Relaxed structures: Pa-3 MgSe2(100) on Pm-3m KMgF3(100)

2 cells of MgSe2(100) on 5 of KMgF3(100), with [01-1] along [012]; the film is strained by −3.0% and −3.0% in the plane and +2.2% along its normal. The learned potential PET-MAD placed the film on the substrate, for up to three pairs of terminations. DFT then relaxed up to 6 Å on each side of the interface, with the rest of the substrate held and the rest of the film rigid, and the same atoms of each slab alone.

The interface (75 F, 25 K, 49 Mg and 48 Se atoms), relaxed in r2SCAN+rVV10:
197
Lattice="3.95 7.9 0 -7.9 3.95 0 0 0 51.84" pbc="T T F"
F -1.979 1.975 6.736
F -5.929 5.925 6.736
F -1.979 5.925 6.736
F 1.971 5.925 6.736
F -1.979 9.875 6.736
K -3.951 3.949 6.811
K -0.001 3.949 6.811
K -3.951 7.899 6.811
K -0.001 7.899 6.811
K 3.949 7.899 6.811
Mg -1.978 1.975 8.715
F -0.002 1.975 8.73
F -5.926 3.95 8.731
F -1.976 3.95 8.731
F 1.974 3.95 8.731
Mg -5.928 5.925 8.715
F -3.952 5.925 8.73
Mg -1.978 5.925 8.715
F -0.002 5.925 8.73
Mg 1.972 5.925 8.715
F -1.976 7.9 8.731
F 1.974 7.9 8.731
F -3.952 9.875 8.73
Mg -1.978 9.875 8.715
F -0.002 9.875 8.73
F -1.977 1.975 10.708
K -3.953 3.946 10.719
K -0.003 3.946 10.719
F -5.927 5.925 10.708
F -1.977 5.925 10.708
F 1.973 5.925 10.708
K -3.953 7.896 10.719
K -0.003 7.896 10.719
K 3.947 7.896 10.719
F -1.977 9.875 10.708
F -3.95 1.975 12.694
Mg -1.975 1.975 12.694
F 0 1.975 12.694
F -5.925 3.95 12.694
F -1.975 3.95 12.694
F 1.975 3.95 12.694
Mg -5.925 5.925 12.694
F -3.95 5.925 12.694
Mg -1.975 5.925 12.694
F 0 5.925 12.694
Mg 1.975 5.925 12.694
F -1.975 7.9 12.694
F 1.975 7.9 12.694
F -3.95 9.875 12.694
Mg -1.975 9.875 12.694
K 0 0 14.668
F -1.975 1.975 14.668
K -3.95 3.95 14.668
K 0 3.95 14.668
F -5.925 5.925 14.668
F -1.975 5.925 14.668
F 1.975 5.925 14.668
K -3.95 7.9 14.668
K 0 7.9 14.668
F -1.975 9.875 14.668
F -3.95 1.975 16.643
Mg -1.975 1.975 16.643
F 0 1.975 16.643
F -5.925 3.95 16.643
F -1.975 3.95 16.643
F 1.975 3.95 16.643
Mg -5.925 5.925 16.643
F -3.95 5.925 16.643
Mg -1.975 5.925 16.643
F 0 5.925 16.643
Mg 1.975 5.925 16.643
F -1.975 7.9 16.643
F 1.975 7.9 16.643
F -3.95 9.875 16.643
Mg -1.975 9.875 16.643
K 0 0 18.619
F -1.975 1.975 18.619
K -3.95 3.95 18.619
K 0 3.95 18.619
F -5.925 5.925 18.619
F -1.975 5.925 18.619
F 1.975 5.925 18.619
K -3.95 7.9 18.619
K 0 7.9 18.619
F -1.975 9.875 18.619
Mg -1.988 1.977 20.626
F -0.012 1.965 20.646
F -1.971 3.94 20.56
F -5.931 3.959 20.628
F 1.97 3.953 20.567
Mg -5.928 5.936 20.612
F -3.955 5.925 20.567
Mg -1.977 5.92 20.563
F 0.009 5.931 20.588
Mg 1.979 5.913 20.626
F -1.976 7.903 20.59
F -3.944 9.881 20.629
Mg -1.966 9.879 20.616
F -0.002 9.871 20.576
F 1.982 7.893 20.657
F -1.985 5.859 22.487
F -2.115 2.052 22.645
K -0.029 3.941 22.56
K -3.976 3.985 22.578
F -5.876 6.046 22.596
K -3.914 7.932 22.56
K 0.028 7.861 22.561
K 3.938 7.876 22.639
F -1.896 9.873 22.613
F 1.978 5.797 22.654
F -1.857 7.882 24.325
F 0.098 2.01 24.367
F -0.052 5.807 24.431
Mg -1.992 5.931 24.407
F -3.938 6.067 24.398
F 1.933 7.99 24.449
F -5.94 3.873 24.453
Mg -1.855 2.042 24.644
F -2.118 3.976 24.604
Mg -5.863 5.824 24.581
Mg -2.071 9.816 24.616
F -4.039 9.864 24.634
Mg 1.883 5.986 24.68
F 1.839 3.992 25.462
F -0.235 9.862 25.53
Se -0.723 2.123 27.119
Se -4.938 5.39 27.149
Se 1.004 7.216 27.081
Se -2.601 8.045 27.117
Mg 1.516 3.631 27.432
Mg -0.412 9.476 27.496
Mg 3.381 7.549 28.101
Mg -2.525 5.593 28.165
Se -5.878 3.625 28.407
Se 0.08 5.567 28.501
Se -4.313 8.861 28.532
Se -2.388 2.948 28.576
Se -0.953 8.62 30.33
Se 1.01 2.684 30.352
Se 2.516 7.887 30.527
Se -3.42 5.915 30.555
Mg -5.541 4.476 31.119
Mg 0.4 6.465 31.141
Mg -3.493 8.476 31.139
Mg -1.517 2.538 31.164
Se -4.092 2.365 31.835
Se 1.836 4.336 31.837
Se -1.675 5.062 31.895
Se -3.656 10.985 31.889
Se -0.704 2.089 33.73
Se -5.07 5.334 33.727
Se 0.855 7.309 33.727
Se -2.679 8.014 33.73
Mg 1.413 3.502 34.446
Mg -2.534 5.474 34.443
Mg 3.391 7.449 34.443
Mg -0.562 9.427 34.446
Se -2.393 2.936 35.158
Se -5.921 3.648 35.154
Se 0.004 5.623 35.154
Se -4.368 8.861 35.158
Se 0.991 2.657 37.022
Se -3.378 5.902 37.019
Se 2.547 7.877 37.019
Se -0.984 8.582 37.022
Mg -1.546 2.516 37.734
Mg -5.494 4.488 37.732
Mg 0.431 6.463 37.732
Mg -3.521 8.441 37.734
Se -4.082 2.369 38.45
Se 1.843 4.344 38.45
Se -1.69 5.055 38.448
Se -3.665 10.98 38.448
Se -0.704 2.089 40.315
Se -5.07 5.334 40.312
Se 0.855 7.309 40.312
Se -2.679 8.014 40.315
Mg 1.407 3.463 41.072
Mg -2.561 5.501 41.074
Mg 3.364 7.476 41.074
Mg -0.568 9.388 41.072
Se -2.419 2.947 41.693
Se -5.928 3.618 41.687
Se -0.003 5.593 41.687
Se -4.394 8.872 41.693
Se 1.045 2.672 43.706
Se -3.323 5.909 43.704
Se 2.602 7.884 43.704
Se -0.93 8.597 43.706
Mg -1.579 2.631 44.155
Mg -5.447 4.372 44.154
Mg 0.478 6.346 44.154
Mg -3.554 8.556 44.155
Se -3.994 2.376 45.142
Se 1.931 4.351 45.142
Se -1.604 5.096 45.14
Se -3.579 11.021 45.14

The strained slab of Pa-3 MgSe2(100) alone (24 Mg and 48 Se atoms), relaxed in r2SCAN+rVV10:
72
Lattice="3.95 7.9 0 -7.9 3.95 0 0 0 32" pbc="T T F"
Se -0.599 2.143 6.966
Se -4.964 5.35 6.963
Se 0.962 7.324 6.962
Se -2.573 8.067 6.966
Mg 1.483 3.393 7.948
Mg -2.55 5.603 7.947
Mg 3.375 7.58 7.947
Mg -0.491 9.317 7.949
Se -2.322 2.957 8.397
Se -5.853 3.664 8.394
Se 0.072 5.641 8.394
Se -4.297 8.883 8.397
Se 0.993 2.644 10.415
Se -3.389 5.913 10.412
Se 2.535 7.888 10.412
Se -0.982 8.569 10.417
Mg -1.569 2.546 11.022
Mg -5.496 4.457 11.02
Mg 0.429 6.432 11.02
Mg -3.544 8.471 11.022
Se -4.078 2.381 11.805
Se 1.847 4.356 11.805
Se -1.676 5.058 11.799
Se -3.651 10.983 11.798
Se -0.708 2.089 13.626
Se -5.074 5.334 13.623
Se 0.851 7.309 13.623
Se -2.683 8.014 13.626
Mg 1.409 3.501 14.341
Mg -2.538 5.474 14.339
Mg 3.387 7.449 14.339
Mg -0.566 9.427 14.341
Se -2.397 2.935 15.054
Se -5.925 3.647 15.05
Se 0 5.622 15.05
Se -4.372 8.86 15.054
Se 0.987 2.656 16.918
Se -3.381 5.901 16.915
Se 2.544 7.876 16.915
Se -0.988 8.581 16.918
Mg -1.549 2.515 17.63
Mg -5.497 4.487 17.628
Mg 0.428 6.462 17.628
Mg -3.524 8.44 17.63
Se -4.086 2.368 18.346
Se 1.839 4.343 18.346
Se -1.694 5.054 18.344
Se -3.669 10.979 18.344
Se -0.708 2.089 20.21
Se -5.074 5.334 20.208
Se 0.851 7.309 20.208
Se -2.683 8.014 20.21
Mg 1.404 3.462 20.968
Mg -2.565 5.5 20.97
Mg 3.361 7.475 20.97
Mg -0.571 9.387 20.968
Se -2.422 2.947 21.588
Se -5.932 3.617 21.583
Se -0.007 5.592 21.583
Se -4.397 8.871 21.588
Se 1.041 2.672 23.601
Se -3.327 5.908 23.6
Se 2.598 7.883 23.6
Se -0.934 8.597 23.601
Mg -1.583 2.631 24.051
Mg -5.45 4.371 24.05
Mg 0.475 6.346 24.05
Mg -3.557 8.556 24.051
Se -3.998 2.376 25.038
Se 1.927 4.351 25.038
Se -1.608 5.095 25.036
Se -3.583 11.02 25.036

The interface (75 F, 25 K, 49 Mg and 48 Se atoms), relaxed in r2SCAN+rVV10:
197
Lattice="3.95 7.9 0 -7.9 3.95 0 0 0 53.76" pbc="T T F"
F -3.953 1.976 7.395
F -0.003 1.976 7.395
F -5.934 3.95 7.395
F -1.984 3.95 7.395
F 1.966 3.949 7.395
F -3.953 5.926 7.395
F -0.003 5.926 7.395
F -1.984 7.899 7.395
F 1.966 7.899 7.395
F -3.953 9.876 7.395
Mg -1.979 1.976 7.504
Mg -5.929 5.926 7.504
Mg -1.979 5.926 7.504
Mg 1.971 5.926 7.504
Mg -1.979 9.876 7.504
F -1.976 1.975 9.443
K -3.953 3.949 9.389
K -0.003 3.949 9.389
F -5.926 5.925 9.443
F -1.976 5.925 9.443
F 1.974 5.925 9.443
K -3.953 7.899 9.389
K -0.003 7.899 9.389
K 3.947 7.899 9.389
F -1.976 9.875 9.443
Mg -1.974 1.976 11.424
F -0.002 1.974 11.416
F -5.929 3.951 11.417
F -1.979 3.95 11.417
F 1.971 3.95 11.417
Mg -5.924 5.926 11.424
F -3.952 5.925 11.416
Mg -1.974 5.926 11.424
F -0.002 5.924 11.416
Mg 1.976 5.926 11.424
F -1.979 7.901 11.417
F 1.971 7.901 11.417
F -3.952 9.874 11.416
Mg -1.974 9.876 11.424
F -0.002 9.874 11.416
K 0 0 13.405
F -1.975 1.975 13.405
K -3.95 3.95 13.405
K 0 3.95 13.405
F -5.925 5.925 13.405
F -1.975 5.925 13.405
F 1.975 5.925 13.405
K -3.95 7.9 13.405
K 0 7.9 13.405
F -1.975 9.875 13.405
F -3.95 1.975 15.38
Mg -1.975 1.975 15.38
F 0 1.975 15.38
F -5.925 3.95 15.38
F -1.975 3.95 15.38
F 1.975 3.95 15.38
Mg -5.925 5.925 15.38
F -3.95 5.925 15.38
Mg -1.975 5.925 15.38
F 0 5.925 15.38
Mg 1.975 5.925 15.38
F -1.975 7.9 15.38
F 1.975 7.9 15.38
F -3.95 9.875 15.38
Mg -1.975 9.875 15.38
K 0 0 17.355
F -1.975 1.975 17.355
K -3.95 3.95 17.355
K 0 3.95 17.355
F -5.925 5.925 17.355
F -1.975 5.925 17.355
F 1.975 5.925 17.355
K -3.95 7.9 17.355
K 0 7.9 17.355
F -1.975 9.875 17.355
F -3.95 1.975 19.33
Mg -1.975 1.975 19.33
F 0 1.975 19.33
F -5.925 3.95 19.33
F -1.975 3.95 19.33
F 1.975 3.95 19.33
Mg -5.925 5.925 19.33
F -3.95 5.925 19.33
Mg -1.975 5.925 19.33
F 0 5.925 19.33
Mg 1.975 5.925 19.33
F -1.975 7.9 19.33
F 1.975 7.9 19.33
F -3.95 9.875 19.33
Mg -1.975 9.875 19.33
K -0.001 0.004 21.306
F -1.975 1.977 21.322
K -0.002 3.949 21.309
K -3.949 3.954 21.311
F -5.924 5.927 21.318
F -1.979 5.926 21.322
F 1.973 5.928 21.313
K -3.949 7.899 21.308
K 0 7.901 21.308
F -1.972 9.874 21.314
F -3.952 1.977 23.289
Mg -1.982 1.979 23.328
F -0.006 1.977 23.301
F -5.925 3.961 23.272
F -1.979 3.954 23.304
Mg -5.925 5.928 23.322
F -3.946 5.932 23.312
Mg -1.971 5.929 23.327
F 0.001 5.927 23.279
Mg 1.976 5.917 23.309
F -5.923 7.894 23.275
F -1.973 7.906 23.299
F 1.975 7.899 23.298
F -3.951 9.877 23.27
Mg -1.976 9.886 23.31
K -3.966 3.958 25.226
K -0.002 3.954 25.2
K -3.922 7.919 25.211
K 0.019 7.896 25.197
K 3.935 7.898 25.188
F -2.007 1.973 25.312
F -5.933 5.923 25.299
F -1.936 5.941 25.309
F 1.984 5.875 25.272
F -2 9.931 25.27
Se 0.621 2.517 28.213
Se -3.704 5.693 28.257
Se 2.188 7.712 28.265
Se -1.327 8.437 28.317
Mg -3.18 1.805 29.248
Mg -7.234 4.017 29.247
Mg -1.294 5.97 29.238
Mg -5.179 7.681 29.232
Se -1.065 3.325 29.699
Se -4.625 4.04 29.703
Se 1.321 6 29.674
Se -3.088 9.255 29.684
Se -0.173 0.361 31.718
Se -2.148 6.278 31.714
Se -5.666 6.958 31.718
Se 0.256 8.943 31.713
Mg -0.325 2.918 32.348
Mg -4.252 4.822 32.35
Mg 1.667 6.799 32.328
Mg -2.308 8.839 32.335
Se -2.838 2.742 33.116
Se -6.368 3.452 33.111
Se -0.441 5.432 33.111
Se -4.818 8.671 33.108
Se 0.524 2.457 34.963
Se -3.842 5.702 34.961
Se 2.083 7.677 34.961
Se -1.451 8.382 34.963
Mg -3.284 1.895 35.679
Mg -7.231 3.867 35.676
Mg -1.306 5.842 35.676
Mg -5.259 7.82 35.679
Se -1.165 3.304 36.391
Se -4.693 4.015 36.388
Se 1.232 5.99 36.388
Se -3.14 9.229 36.391
Se -0.174 0.344 38.252
Se -2.149 6.269 38.252
Se -5.681 6.974 38.256
Se 0.244 8.949 38.256
Mg -0.317 2.884 38.968
Mg -4.265 4.855 38.966
Mg 1.66 6.83 38.966
Mg -2.292 8.809 38.968
Se -2.854 2.736 39.683
Se -6.387 3.448 39.681
Se -0.462 5.423 39.681
Se -4.829 8.661 39.683
Se 0.524 2.457 41.548
Se -3.842 5.702 41.545
Se 2.083 7.677 41.545
Se -1.451 8.382 41.548
Mg -3.289 1.855 42.305
Mg -7.258 3.893 42.307
Mg -1.332 5.868 42.307
Mg -5.264 7.78 42.305
Se -1.19 3.315 42.926
Se -4.7 3.986 42.921
Se 1.225 5.96 42.921
Se -3.165 9.24 42.926
Se -0.12 0.351 44.937
Se -2.095 6.276 44.937
Se -5.627 6.99 44.939
Se 0.298 8.965 44.939
Mg -0.35 2.999 45.389
Mg -4.218 4.739 45.388
Mg 1.707 6.714 45.388
Mg -2.325 8.924 45.389
Se -2.765 2.744 46.376
Se -6.301 3.489 46.373
Se -0.376 5.463 46.373
Se -4.74 8.669 46.376
